Relaxed structures from a DFT study of interstitial H in amorphous In-Ga-Zn oxide (In:Ga:Zn = 1:3:2)

They can include metastable forms and reference structures, such as a clean host or a free molecule. Learned potentials proposed many of the starting structures, and made any amorphous part.

A periodic cell (Ga36HIn12O96Zn24, charge +1), relaxed in r2SCAN:
169
Lattice="12.8171 0 0 0 12.8171 0 0 0 12.8171" pbc="T T T"
Ga 3.249 10.219 0.116
O 2.877 12.004 0.397
O 4.906 9.453 0.515
O 12.463 10.721 0.469
Ga 2.902 5.095 0.738
Ga 0.03 5.158 0.653
O 11.761 6.668 0.651
O 6.338 7.082 0.738
Ga 9.74 0.586 0.927
O 12.608 3.293 0.932
Zn 4.461 7.588 0.899
O 5.977 12.24 0.997
In 0.288 8.828 1.137
Ga 4.333 2.719 1.24
Ga 9.357 9.072 1.222
Zn 7.758 3.351 1.634
O 2.348 9.462 1.571
Zn 6.214 10.349 1.555
O 8.304 1.343 1.69
O 9.009 7.291 1.691
Ga 12.542 12.165 1.677
O 4.306 4.517 1.761
O 1.444 5.497 1.757
O 8.106 10.152 2.002
Zn 2.706 0.096 2.083
Ga 6.644 0.717 2.084
O 10.988 9.066 2.155
O 6.035 2.504 2.297
Ga 7.283 7.027 2.3
O 10.795 12.625 2.26
Ga 0.141 2.398 2.54
O 0.771 0.665 2.558
O 3.457 1.763 2.553
In 10.941 6.928 2.583
O 3.845 6.993 2.594
O 8.883 4.298 2.897
O 11.717 5.061 2.92
O 6.543 5.492 3.047
O 0.39 7.773 2.95
O 4.978 10.457 3.104
O 11.213 2.238 3.237
Ga 3.156 10.156 3.173
O 0.121 11.041 3.214
Ga 2.214 7.427 3.349
Ga 4.637 5.479 3.434
Ga 10.514 3.885 3.588
Zn 0.693 5.165 3.673
O 7.236 8.202 3.749
O 2.718 11.852 3.736
O 6.072 0.424 3.815
O 0.99 3.273 3.877
Ga 8.144 9.804 3.852
Ga 10.837 0.572 3.988
In 11.508 9.819 4.054
Ga 5.696 2.246 4.272
Ga 7.704 4.747 4.285
O 2.631 8.908 4.369
Ga 5.517 11.581 4.444
In 2.77 2.463 4.454
O 4.451 3.73 4.497
O 2.312 5.93 4.46
O 10.342 7.464 4.532
Ga 0.964 12.195 4.504
O 9.661 10.442 4.694
H 9.481 7.081 4.818
O 7.173 10.949 4.873
O 9.35 0.694 5.028
O 7.231 3.087 4.968
O 12.115 0.042 5.181
O 5.014 6.241 5.152
O 1.814 0.925 5.435
O 10.163 4.045 5.381
Zn 6.521 7.408 5.372
O 8.057 6.051 5.505
O 12.813 5.797 5.72
O 12.376 9.166 5.826
O 4.682 1.455 5.863
Zn 1.61 9.264 5.939
Zn 11.679 7.392 5.973
O 4.7 11.262 6.043
In 8.932 2.415 6.125
In 8.621 11.864 6.105
Ga 1.773 6.026 6.22
O 1.356 11.177 6.181
In 3.132 12.485 6.433
In 4.627 4.827 6.545
Zn 12.725 1.086 6.787
O 2.552 4.439 6.866
In 11.662 4.497 6.854
O 2.119 7.652 7.004
O 6.531 8.397 7.008
Zn 8.914 5.6 7.115
O 7.649 1.029 7.179
Ga 5.866 1.753 7.243
Zn 5.688 10.113 7.226
O 11.362 2.443 7.305
Zn 12.324 10.599 7.291
O 10.683 6.525 7.46
O 5.879 3.586 7.56
O 10.237 11.211 7.634
O 7.433 10.986 7.685
O 9.027 3.648 7.834
O 1.385 1.74 8.033
O 4.589 6.335 8.213
Ga 1.704 3.527 8.307
O 12.547 12.457 8.32
Ga 3.303 7.776 8.419
O 0.189 4.573 8.461
O 3.06 12.293 8.507
O 4.048 9.489 8.554
Ga 8.852 10.279 8.569
In 6.447 7.249 8.652
O 12.31 9.095 8.68
Ga 10.33 2.711 8.848
O 7.929 5.814 8.811
Ga 11.004 7.83 8.844
O 5.639 1.097 8.927
Zn 7.126 4.006 8.963
Ga 1.375 0.158 9.128
O 9.274 8.622 9.195
Ga 10.836 12.22 9.197
In 7.714 0.655 9.373
O 9.93 1.016 9.364
Zn 4.04 0.739 9.785
O 2.806 3.76 9.777
O 2.595 6.843 9.836
Ga 3.367 10.759 9.838
O 8.884 11.569 9.921
Zn 3.965 5.347 9.987
Zn 9.485 5.616 10.004
O 7.701 2.646 10.219
O 11.242 6.614 10.209
O 10.437 3.908 10.28
Zn 12.399 4.793 10.304
Zn 0.261 9.804 10.344
O 1.553 11.308 10.307
O 11.56 11.152 10.535
O 6.363 7.681 10.638
O 2.287 1.075 10.664
O 5.681 4.74 10.688
O 4.56 11.932 10.836
O 0.182 2.858 10.974
Zn 8.33 8.455 11.006
Ga 2.035 2.878 11.213
O 3.453 9.492 11.236
O 7.141 0.191 11.404
Ga 1.771 7.054 11.449
Zn 5.456 9.184 11.447
Zn 6.208 2.994 11.493
Zn 9.082 3.049 11.584
O 8.838 6.623 11.551
Ga 8.116 11.492 11.62
O 0.761 5.461 11.75
O 0.706 8.514 11.849
O 7.301 9.909 11.802
Zn 1.501 12.504 11.943
In 6.894 5.915 11.96
Zn 10.718 7.199 11.991
Ga 5.434 0.026 12.162
Ga 10.989 10.791 12.19
O 10.069 9.129 12.313
Ga 12.127 2.094 12.373
O 5.066 1.831 12.516
O 3.26 6.571 12.508
O 10.303 1.919 12.578
O 7.645 3.971 12.639
O 9.56 11.843 12.741
O 12.744 0.421 12.812
O 2.822 3.37 12.794

A periodic cell (Ga36HIn12O96Zn24, charge +1), relaxed in HSE06:
169
Lattice="12.8171 0 0 0 12.8171 0 0 0 12.8171" pbc="T T T"
Ga 3.276 10.229 0.117
O 2.867 11.998 0.387
O 4.92 9.444 0.514
O 12.441 10.728 0.489
Ga 0.032 5.136 0.636
O 11.706 6.579 0.645
Ga 2.901 5.086 0.742
O 6.344 7.064 0.747
Ga 9.728 0.587 0.921
O 12.587 3.282 0.942
Zn 4.469 7.581 0.912
O 5.98 12.252 0.984
In 0.323 8.87 1.147
Ga 4.339 2.717 1.23
Ga 9.371 9.055 1.237
Zn 7.76 3.349 1.636
O 2.369 9.479 1.569
Zn 6.216 10.365 1.552
O 8.291 1.338 1.676
O 9.016 7.287 1.714
Ga 12.523 12.178 1.684
O 4.303 4.506 1.761
O 1.435 5.447 1.751
O 8.113 10.132 2.001
Zn 2.685 0.086 2.072
Ga 6.63 0.728 2.077
O 11.005 9.048 2.164
O 6.033 2.507 2.304
Ga 7.289 7.023 2.306
O 10.784 12.652 2.265
O 3.453 1.75 2.517
Ga 0.128 2.401 2.547
O 0.757 0.669 2.553
In 10.964 6.92 2.571
O 3.848 6.97 2.603
O 8.884 4.278 2.917
O 0.426 7.758 2.894
O 11.714 5.07 2.979
O 6.552 5.487 3.049
O 4.98 10.471 3.103
Ga 3.166 10.155 3.175
O 0.086 11.058 3.229
O 11.215 2.251 3.264
Ga 4.651 5.456 3.429
Ga 2.228 7.422 3.355
Ga 10.511 3.892 3.617
Zn 0.709 5.147 3.669
O 7.225 8.203 3.748
O 2.697 11.839 3.716
O 6.055 0.429 3.798
Ga 8.133 9.798 3.847
O 1.007 3.258 3.87
Ga 10.843 0.587 3.998
In 11.49 9.822 4.054
Ga 5.702 2.239 4.289
Ga 7.703 4.739 4.287
In 2.776 2.429 4.403
O 2.632 8.908 4.362
Ga 5.522 11.591 4.441
O 4.436 3.701 4.494
O 2.292 5.945 4.477
O 10.348 7.459 4.514
Ga 0.965 12.195 4.511
O 9.651 10.421 4.697
H 9.492 7.076 4.795
O 7.186 10.981 4.84
O 7.233 3.084 4.977
O 9.371 0.691 5.061
O 12.133 0.075 5.183
O 5.026 6.193 5.151
O 1.863 0.909 5.417
O 10.16 4.031 5.407
Zn 6.519 7.387 5.37
O 8.067 6.049 5.489
O 12.809 5.794 5.75
O 12.369 9.164 5.807
O 4.721 1.438 5.871
Zn 1.605 9.261 5.931
Zn 11.668 7.385 5.963
O 4.7 11.256 6.03
In 8.922 2.413 6.135
In 8.633 11.85 6.091
Ga 1.762 6.034 6.234
O 1.354 11.177 6.18
In 3.138 12.469 6.431
In 4.607 4.811 6.548
Zn 12.7 1.091 6.81
O 2.551 4.464 6.89
In 11.661 4.502 6.867
O 2.116 7.657 7.014
O 6.486 8.362 7.015
Zn 8.916 5.606 7.104
O 7.659 1.035 7.203
Zn 5.688 10.098 7.215
Ga 5.878 1.753 7.255
O 11.361 2.466 7.329
Zn 12.319 10.594 7.292
O 10.681 6.529 7.465
O 5.869 3.588 7.556
O 7.462 10.941 7.629
O 10.253 11.22 7.636
O 9.018 3.644 7.835
O 1.38 1.746 8.02
O 4.571 6.332 8.217
Ga 1.698 3.529 8.305
O 12.547 12.466 8.338
Ga 3.295 7.78 8.428
O 0.185 4.568 8.464
O 3.06 12.303 8.496
O 4.033 9.494 8.561
Ga 8.869 10.289 8.557
In 6.425 7.225 8.655
O 12.315 9.094 8.679
O 7.923 5.82 8.795
Ga 11.007 7.837 8.845
O 5.654 1.117 8.942
Ga 10.318 2.719 8.856
Zn 7.139 4.004 8.943
Ga 1.381 0.168 9.118
O 9.29 8.641 9.191
Ga 10.837 12.226 9.203
In 7.727 0.69 9.385
O 9.938 1.023 9.373
Zn 4.041 0.735 9.771
O 2.795 3.759 9.774
Ga 3.365 10.766 9.841
O 2.603 6.866 9.859
O 8.868 11.588 9.894
Zn 3.955 5.344 9.983
Zn 9.482 5.633 9.991
O 7.712 2.665 10.224
O 11.234 6.627 10.208
O 10.43 3.921 10.275
Zn 12.395 4.798 10.302
Zn 0.257 9.81 10.345
O 1.555 11.31 10.293
O 11.539 11.141 10.541
O 2.275 1.081 10.649
O 6.366 7.685 10.625
O 5.678 4.764 10.705
O 4.556 11.95 10.837
O 0.18 2.863 10.997
Zn 8.326 8.458 10.987
Ga 2.03 2.88 11.209
O 3.468 9.514 11.241
O 7.15 0.195 11.394
Zn 5.465 9.191 11.441
Zn 6.22 3.022 11.495
O 8.823 6.627 11.54
Ga 1.768 7.055 11.466
Zn 9.092 3.072 11.596
Ga 8.124 11.499 11.598
O 0.76 5.466 11.746
O 7.307 9.923 11.767
O 0.704 8.515 11.873
Zn 1.504 12.509 11.931
In 6.896 5.925 11.961
Zn 10.702 7.19 11.998
Ga 5.45 0.041 12.149
Ga 10.98 10.786 12.199
O 10.069 9.125 12.331
Ga 12.124 2.085 12.382
O 5.085 1.841 12.513
O 3.242 6.576 12.536
O 10.302 1.913 12.579
O 7.653 3.989 12.645
O 9.556 11.847 12.731
O 12.743 0.416 12.811
O 2.832 3.373 12.778

A periodic cell (Ga36In12O96Zn24), relaxed in r2SCAN:
168
Lattice="12.8171 0 0 0 12.8171 0 0 0 12.8171" pbc="T T T"
O 12.76 0.438 0.012
Ga 3.278 10.243 0.12
O 12.518 10.761 0.421
O 2.908 12.033 0.387
O 4.924 9.449 0.508
Ga 0.008 5.143 0.655
Ga 2.891 5.081 0.738
O 11.713 6.612 0.661
O 6.341 7.061 0.759
Ga 9.74 0.584 0.92
O 12.573 3.281 0.95
Zn 4.469 7.583 0.881
O 5.999 12.213 0.992
In 0.292 8.859 1.129
Ga 4.329 2.707 1.243
Ga 9.37 9.063 1.188
O 2.355 9.5 1.561
Zn 6.239 10.316 1.571
O 8.302 1.337 1.684
Zn 7.748 3.342 1.65
O 9.004 7.29 1.668
Ga 12.535 12.148 1.698
O 4.294 4.505 1.765
O 1.429 5.445 1.752
O 11.039 9.111 2.01
O 8.119 10.108 2.022
Zn 2.684 0.105 2.085
Ga 6.649 0.694 2.083
O 6.025 2.474 2.298
Ga 7.299 7.012 2.321
O 10.797 12.646 2.253
O 0.752 0.661 2.576
O 3.45 1.765 2.568
Ga 0.101 2.392 2.565
O 3.836 6.991 2.567
In 10.93 6.956 2.608
O 8.84 4.291 2.946
O 11.684 5.064 2.945
O 0.439 7.769 2.898
O 6.517 5.49 3.073
O 4.976 10.439 3.097
Ga 3.151 10.161 3.174
O 0.079 11.018 3.235
O 11.184 2.244 3.287
Ga 2.226 7.434 3.344
Ga 4.609 5.483 3.434
Ga 10.484 3.9 3.624
Zn 0.662 5.178 3.667
O 2.702 11.853 3.727
O 6.081 0.378 3.811
O 7.253 8.167 3.78
O 0.964 3.279 3.887
Ga 8.217 9.743 3.882
Ga 10.825 0.542 4
In 11.494 9.687 4.056
Ga 5.671 2.195 4.27
Ga 7.637 4.704 4.326
O 2.295 5.919 4.431
O 10.491 7.786 4.414
O 2.644 8.909 4.373
Ga 5.548 11.528 4.447
In 2.751 2.49 4.461
O 4.462 3.718 4.503
Ga 0.948 12.173 4.512
O 9.697 10.565 4.635
O 7.184 10.869 4.893
O 9.345 0.701 5.042
O 7.215 3.001 4.953
O 4.891 6.293 5.142
O 12.121 0.06 5.19
O 1.816 0.935 5.433
O 10.123 4.099 5.416
Zn 6.47 7.392 5.375
O 0.006 5.81 5.727
O 7.687 5.826 5.735
O 4.682 1.426 5.866
Zn 11.614 7.391 5.887
O 12.425 9.181 5.894
Zn 1.612 9.261 5.945
O 4.713 11.252 6.043
In 8.92 2.416 6.13
In 8.627 11.849 6.09
Ga 1.794 6.028 6.202
O 1.395 11.193 6.176
In 3.147 12.488 6.415
In 4.68 4.843 6.536
Zn 12.754 1.1 6.773
O 2.579 4.441 6.856
In 11.681 4.514 6.858
O 2.158 7.643 6.998
O 6.516 8.391 7.015
Zn 8.944 5.628 7.09
O 7.649 1.02 7.19
Ga 5.864 1.732 7.244
Zn 5.696 10.108 7.233
O 11.385 2.46 7.3
Zn 12.321 10.591 7.293
O 10.683 6.521 7.442
O 5.856 3.558 7.583
O 10.241 11.207 7.639
O 7.439 10.99 7.691
O 9.026 3.619 7.85
O 1.396 1.748 8.039
O 4.611 6.322 8.23
Ga 1.728 3.537 8.297
O 12.558 12.456 8.31
Ga 3.326 7.764 8.419
O 0.208 4.576 8.466
O 3.068 12.289 8.5
In 6.482 7.223 8.646
O 4.055 9.484 8.563
Ga 8.858 10.277 8.57
O 12.3 9.099 8.715
Ga 10.35 2.702 8.842
O 7.955 5.793 8.831
Ga 11.009 7.822 8.831
O 5.641 1.069 8.926
Zn 7.19 3.973 8.907
Ga 1.385 0.153 9.119
O 9.268 8.609 9.172
Ga 10.848 12.218 9.191
In 7.719 0.641 9.373
O 9.939 1.009 9.357
Zn 4.042 0.726 9.788
O 2.813 3.759 9.781
O 2.604 6.844 9.841
Ga 3.369 10.753 9.836
O 8.89 11.562 9.927
Zn 3.973 5.348 10.001
Zn 9.498 5.605 10.015
O 7.691 2.636 10.223
O 11.247 6.606 10.198
O 10.447 3.893 10.282
Zn 12.406 4.785 10.304
O 1.559 11.304 10.305
Zn 0.261 9.804 10.357
O 11.575 11.179 10.544
O 6.374 7.678 10.632
O 2.291 1.065 10.662
O 5.66 4.746 10.742
O 4.573 11.918 10.835
O 0.185 2.854 10.979
Zn 8.34 8.45 10.996
Ga 2.039 2.866 11.207
O 3.454 9.495 11.244
O 7.148 0.183 11.407
Ga 1.765 7.044 11.449
Zn 5.46 9.18 11.436
Zn 6.202 3 11.493
Zn 9.076 3.043 11.581
O 8.846 6.618 11.553
Ga 8.122 11.482 11.624
O 0.757 5.453 11.754
O 0.69 8.497 11.847
O 7.303 9.901 11.798
Zn 1.49 12.49 11.949
In 6.907 5.915 11.971
Zn 10.731 7.197 11.989
Ga 5.439 0.014 12.166
Ga 11 10.789 12.192
O 10.06 9.132 12.254
Ga 12.127 2.092 12.378
O 5.072 1.819 12.52
O 3.249 6.561 12.512
O 10.299 1.905 12.561
O 7.654 3.961 12.652
O 2.823 3.354 12.791
O 9.563 11.83 12.75

A periodic cell (Ga36In12O96Zn24), relaxed in HSE06:
168
Lattice="12.8171 0 0 0 12.8171 0 0 0 12.8171" pbc="T T T"
O 12.748 0.433 0.001
Ga 3.296 10.25 0.116
O 12.495 10.773 0.433
O 2.89 12.023 0.373
O 4.932 9.443 0.505
Ga 0.01 5.122 0.64
Ga 2.891 5.076 0.745
O 11.643 6.509 0.652
O 6.346 7.052 0.771
Ga 9.727 0.585 0.917
Zn 4.474 7.58 0.899
O 12.556 3.272 0.954
O 5.998 12.228 0.979
In 0.324 8.91 1.142
Ga 4.334 2.706 1.232
Ga 9.383 9.048 1.201
O 2.377 9.51 1.557
Zn 6.237 10.336 1.562
O 8.289 1.331 1.677
Zn 7.752 3.339 1.651
O 1.42 5.403 1.748
O 9.012 7.288 1.693
Ga 12.514 12.16 1.703
O 4.289 4.493 1.77
O 11.058 9.093 2.004
O 8.121 10.091 2.013
Zn 2.659 0.092 2.067
Ga 6.634 0.706 2.078
O 6.022 2.479 2.304
Ga 7.306 7.012 2.329
O 10.784 12.668 2.26
O 3.448 1.746 2.526
O 0.738 0.668 2.554
Ga 0.088 2.395 2.564
In 10.96 6.946 2.593
O 3.836 6.967 2.579
O 0.466 7.754 2.843
O 8.844 4.27 2.961
O 11.687 5.067 3.001
O 6.528 5.486 3.073
O 4.978 10.452 3.095
Ga 3.162 10.157 3.172
O 0.049 11.028 3.244
O 11.184 2.253 3.304
Ga 2.233 7.427 3.347
Ga 4.626 5.462 3.429
Ga 10.484 3.904 3.646
Zn 0.681 5.154 3.665
O 2.679 11.838 3.7
O 6.06 0.386 3.796
O 7.241 8.171 3.781
O 0.979 3.258 3.877
Ga 8.2 9.743 3.87
Ga 10.836 0.558 4.009
In 11.484 9.678 4.053
Ga 5.68 2.19 4.291
Ga 7.641 4.696 4.324
In 2.754 2.446 4.399
O 10.531 7.777 4.39
O 2.64 8.908 4.361
Ga 5.549 11.54 4.442
O 4.443 3.681 4.505
O 2.273 5.936 4.451
Ga 0.953 12.158 4.523
O 9.688 10.53 4.638
O 7.197 10.908 4.853
O 7.22 3 4.964
O 9.372 0.692 5.08
O 4.91 6.238 5.141
O 12.144 0.087 5.186
O 1.862 0.917 5.414
O 10.128 4.072 5.438
Zn 6.472 7.368 5.376
O 7.729 5.839 5.703
O 0.002 5.801 5.758
O 4.721 1.399 5.882
Zn 11.62 7.387 5.883
O 12.426 9.186 5.883
Zn 1.616 9.261 5.941
O 4.71 11.242 6.028
In 8.912 2.411 6.14
In 8.648 11.825 6.073
Ga 1.78 6.037 6.218
O 1.407 11.193 6.176
In 3.159 12.481 6.418
In 4.646 4.823 6.544
Zn 12.736 1.102 6.79
O 2.571 4.467 6.885
In 11.678 4.514 6.87
O 2.156 7.648 7.01
O 6.472 8.356 7.024
Zn 8.948 5.639 7.083
O 7.658 1.034 7.22
Zn 5.696 10.092 7.218
Ga 5.875 1.735 7.262
O 11.393 2.477 7.327
Zn 12.313 10.577 7.301
O 10.685 6.529 7.447
O 5.853 3.565 7.574
O 7.471 10.942 7.629
O 10.257 11.214 7.644
O 9.033 3.617 7.849
O 1.397 1.751 8.025
O 4.593 6.319 8.234
Ga 1.717 3.537 8.3
O 12.561 12.462 8.324
Ga 3.318 7.769 8.43
O 0.199 4.57 8.472
O 3.071 12.3 8.494
O 4.042 9.489 8.57
Ga 8.873 10.287 8.562
In 6.457 7.2 8.651
O 12.307 9.092 8.719
O 7.948 5.799 8.814
Ga 11.01 7.827 8.835
O 5.654 1.096 8.949
Ga 10.35 2.708 8.854
Zn 7.211 3.968 8.879
Ga 1.391 0.162 9.11
O 9.283 8.627 9.171
Ga 10.854 12.226 9.195
In 7.733 0.683 9.39
O 9.952 1.017 9.37
Zn 4.041 0.728 9.78
O 2.8 3.758 9.78
Ga 3.368 10.763 9.838
O 2.611 6.867 9.865
O 8.868 11.584 9.899
Zn 3.959 5.346 10.003
Zn 9.49 5.618 10.007
O 7.702 2.661 10.227
O 11.233 6.617 10.201
O 10.441 3.905 10.282
Zn 12.403 4.796 10.306
O 1.56 11.307 10.291
Zn 0.26 9.808 10.362
O 11.551 11.165 10.544
O 2.275 1.073 10.649
O 6.373 7.683 10.62
O 5.646 4.775 10.772
O 4.57 11.937 10.836
O 0.182 2.864 11.001
Zn 8.334 8.453 10.98
Ga 2.031 2.87 11.207
O 3.466 9.516 11.244
O 7.159 0.191 11.401
Zn 5.466 9.188 11.427
Zn 6.21 3.032 11.492
O 8.823 6.622 11.543
Ga 1.765 7.05 11.469
Zn 9.085 3.07 11.597
Ga 8.128 11.49 11.603
O 0.757 5.465 11.752
O 7.304 9.918 11.762
O 0.694 8.503 11.875
Zn 1.485 12.498 11.937
In 6.9 5.926 11.978
Zn 10.707 7.185 11.999
Ga 5.455 0.033 12.153
Ga 10.989 10.783 12.196
O 10.054 9.13 12.268
Ga 12.119 2.085 12.384
O 5.086 1.832 12.513
O 3.235 6.568 12.541
O 10.294 1.903 12.566
O 7.658 3.98 12.659
O 9.559 11.835 12.739
O 2.833 3.361 12.778

A periodic cell (Ga36HIn12O96Zn24, charge +1), relaxed in r2SCAN:
169
Lattice="12.8171 0 0 0 12.8171 0 0 0 12.8171" pbc="T T T"
O 12.79 0.453 0.036
Ga 3.278 10.228 0.152
O 12.522 10.768 0.414
O 2.909 12.018 0.43
O 4.924 9.427 0.539
Ga 2.871 5.046 0.695
Ga 0.013 5.148 0.696
O 11.721 6.617 0.67
O 6.326 7.015 0.776
Ga 9.757 0.584 0.91
Zn 4.461 7.558 0.874
O 12.598 3.282 0.989
O 6.007 12.213 0.982
In 0.281 8.868 1.124
Ga 4.328 2.674 1.234
Ga 9.373 9.074 1.172
Zn 7.792 3.33 1.63
O 9.004 7.297 1.644
O 2.368 9.457 1.594
Zn 6.24 10.322 1.574
O 8.318 1.342 1.671
O 4.334 4.491 1.67
Ga 12.554 12.157 1.693
O 1.46 5.473 1.775
O 11.035 9.114 2.006
O 8.127 10.13 2.006
Zn 2.724 0.106 2.137
Ga 6.672 0.686 2.074
O 10.822 12.677 2.249
O 6.047 2.482 2.291
Ga 7.312 7.025 2.316
O 0.785 0.65 2.604
O 3.517 1.767 2.636
Ga 0.146 2.387 2.605
O 3.841 6.959 2.583
In 10.919 6.958 2.606
O 8.852 4.33 2.925
O 0.418 7.796 2.911
O 11.711 5.075 2.958
O 6.516 5.543 3.149
O 5 10.436 3.125
Ga 3.178 10.13 3.2
O 0.087 11.011 3.221
O 11.23 2.265 3.345
Ga 4.634 5.428 3.309
Ga 2.191 7.408 3.299
Ga 10.494 3.915 3.622
Zn 0.686 5.152 3.702
O 6.14 0.374 3.811
O 7.306 8.193 3.768
O 2.712 11.815 3.759
O 1.056 3.275 3.899
Ga 8.256 9.786 3.858
Ga 10.832 0.544 4.002
In 11.503 9.683 4.047
Ga 5.709 2.217 4.22
Ga 7.675 4.704 4.338
O 10.442 7.793 4.403
O 2.725 8.831 4.393
O 4.507 3.881 4.499
O 2.293 5.963 4.49
Ga 5.586 11.54 4.459
Ga 0.938 12.173 4.495
In 2.823 2.483 4.556
O 9.727 10.611 4.609
O 7.243 3.003 4.926
O 7.201 10.834 4.934
O 9.351 0.701 5.04
O 12.123 0.052 5.193
O 4.882 6.519 5.166
H 4.148 7.157 5.182
O 10.062 4.146 5.404
Zn 6.678 7.501 5.422
O 1.825 0.907 5.455
O 12.776 5.788 5.726
O 4.665 1.552 5.76
O 7.572 5.79 5.793
Zn 11.55 7.374 5.877
O 12.411 9.137 5.884
Zn 1.583 9.209 5.902
In 8.929 2.408 6.126
O 4.763 11.322 6.073
In 8.64 11.856 6.1
O 1.36 11.135 6.154
Ga 1.717 6.002 6.251
In 3.087 12.394 6.416
In 4.66 4.883 6.534
Zn 12.73 1.091 6.78
O 2.575 4.424 6.848
In 11.632 4.514 6.88
O 2.184 7.62 6.99
O 7.611 1.031 7.144
Zn 8.899 5.595 7.113
O 6.541 8.435 7.069
Ga 5.842 1.768 7.186
O 11.345 2.459 7.277
Zn 5.706 10.157 7.284
Zn 12.31 10.562 7.286
O 10.64 6.509 7.442
O 5.848 3.591 7.548
O 10.228 11.179 7.628
O 7.43 11.056 7.745
O 9 3.617 7.844
O 1.359 1.743 8.052
O 4.61 6.333 8.2
Ga 1.713 3.523 8.304
O 12.542 12.439 8.301
Ga 3.317 7.772 8.438
O 0.208 4.59 8.456
O 3.031 12.267 8.497
O 4.048 9.488 8.573
Ga 8.846 10.265 8.578
In 6.482 7.224 8.674
O 12.283 9.081 8.715
Ga 10.314 2.685 8.835
Ga 10.988 7.807 8.836
O 5.597 1.075 8.853
Zn 7.147 3.964 8.927
O 7.934 5.778 8.856
Ga 1.357 0.138 9.129
O 9.243 8.589 9.169
Ga 10.83 12.2 9.186
In 7.673 0.601 9.321
O 9.897 0.984 9.304
Zn 4.022 0.725 9.754
O 2.803 3.751 9.784
O 2.608 6.832 9.845
Ga 3.354 10.749 9.857
O 8.919 11.535 9.941
Zn 3.968 5.336 10.008
Zn 9.489 5.587 10.028
O 7.671 2.6 10.203
O 11.242 6.588 10.2
O 10.438 3.875 10.268
Zn 12.409 4.777 10.313
O 1.55 11.293 10.325
Zn 0.25 9.796 10.354
O 11.588 11.188 10.541
O 2.278 1.049 10.657
O 5.662 4.728 10.721
O 6.355 7.663 10.658
O 4.55 11.933 10.821
O 0.176 2.861 10.99
Zn 8.34 8.444 11.008
Ga 2.028 2.843 11.203
O 3.463 9.496 11.269
O 7.127 0.157 11.364
Zn 6.204 2.98 11.49
Ga 1.76 7.037 11.455
Zn 5.461 9.177 11.458
Zn 9.07 3.007 11.553
O 8.842 6.613 11.559
Ga 8.125 11.477 11.621
O 0.763 5.444 11.782
O 0.694 8.494 11.849
O 7.302 9.896 11.808
In 6.905 5.896 11.969
Zn 10.73 7.184 11.994
Zn 1.507 12.48 11.968
Ga 5.433 0.001 12.155
O 10.068 9.131 12.244
Ga 11.003 10.791 12.183
Ga 12.143 2.103 12.408
O 5.071 1.805 12.52
O 3.252 6.542 12.503
O 10.313 1.91 12.559
O 7.657 3.942 12.634
O 2.792 3.304 12.807
O 9.565 11.828 12.751
